Relaxed structures from a DFT study of gaseous SiH(NsBu2); name: (di-sec-butylamido)hydridosilicon

They can include metastable forms and fragments. An ion may have rearranged or come apart. Learned potentials proposed many of the starting structures.

The neutral form of SiH(NsBu2) (8 C, 19 H, 1 N and 1 Si atoms, singlet), relaxed in ωB97X-D3(BJ):
29
pbc="F F F"
Si -1.524 -1.161 -1.837
H -2.095 -2.087 -0.764
C 0.324 -1.499 2.671
C 0.058 -1.455 1.166
C -0.63 -0.167 0.692
C -2.013 0.044 1.312
N -0.695 -0.105 -0.784
C 0.04 1.014 -1.407
C -0.499 2.375 -0.96
C 1.559 0.898 -1.218
C 2.171 -0.32 -1.904
H -0.61 -1.532 3.254
H 0.895 -0.616 3.002
H 0.909 -2.393 2.938
H 1.012 -1.546 0.623
H -0.558 -2.318 0.864
H 0.007 0.669 1.022
H -2.68 -0.796 1.063
H -2.465 0.97 0.928
H -1.95 0.123 2.408
H -0.158 0.923 -2.49
H -0.012 3.181 -1.53
H -0.31 2.565 0.108
H -1.584 2.436 -1.135
H 2.019 1.816 -1.621
H 1.801 0.892 -0.14
H 3.262 -0.355 -1.755
H 1.979 -0.298 -2.99
H 1.747 -1.258 -1.516

The cation of SiH(NsBu2) (8 C, 19 H, 1 N and 1 Si atoms, charge +1, doublet), relaxed in ωB97X-D3(BJ):
29
pbc="F F F"
Si 0.606 -1.488 0.688
H 2.028 -1.48 1.14
C 1.709 -1.474 -1.898
C 1.986 -0.051 -1.418
C 0.751 0.721 -0.947
C 1.123 2.108 -0.427
N 0.018 -0.046 0.09
C -1.347 0.393 0.46
C -2.311 0.378 -0.721
C -1.859 -0.474 1.614
C -0.878 -0.614 2.775
H 1.432 -2.216 -1.104
H 0.89 -1.512 -2.631
H 2.609 -1.923 -2.343
H 2.761 -0.044 -0.632
H 2.418 0.513 -2.258
H 0.072 0.824 -1.808
H 0.235 2.705 -0.172
H 1.678 2.657 -1.201
H 1.761 2.029 0.467
H -1.244 1.425 0.836
H -2.024 1.094 -1.504
H -2.366 -0.628 -1.166
H -3.319 0.659 -0.38
H -2.786 -0.018 1.994
H -2.151 -1.47 1.232
H -0.442 0.346 3.086
H -1.347 -1.105 3.64
H -0.005 -1.308 2.588

The anion of SiH(NsBu2) (8 C, 19 H, 1 N and 1 Si atoms, charge -1, doublet), relaxed in ωB97X-D3(BJ):
29
pbc="F F F"
Si 1.533 0.779 1.92
H 1.944 -0.649 2.338
C -1.419 -1.643 1.312
C -0.06 -2.062 0.761
C 0.593 -1.028 -0.176
C 1.965 -1.556 -0.629
N 0.663 0.307 0.403
C 0.277 1.411 -0.466
C 1.065 1.472 -1.785
C -1.243 1.477 -0.726
C -2.028 1.892 0.516
H -1.303 -0.767 1.966
H -2.121 -1.374 0.503
H -1.877 -2.455 1.902
H 0.627 -2.251 1.602
H -0.155 -3.014 0.203
H -0.056 -0.979 -1.073
H 2.418 -0.899 -1.385
H 1.884 -2.573 -1.055
H 2.644 -1.588 0.238
H 0.542 2.326 0.096
H 2.145 1.462 -1.573
H 0.827 2.396 -2.341
H 0.83 0.618 -2.444
H -1.443 2.19 -1.548
H -1.591 0.493 -1.087
H -3.117 1.776 0.376
H -1.717 1.292 1.383
H -1.828 2.947 0.77
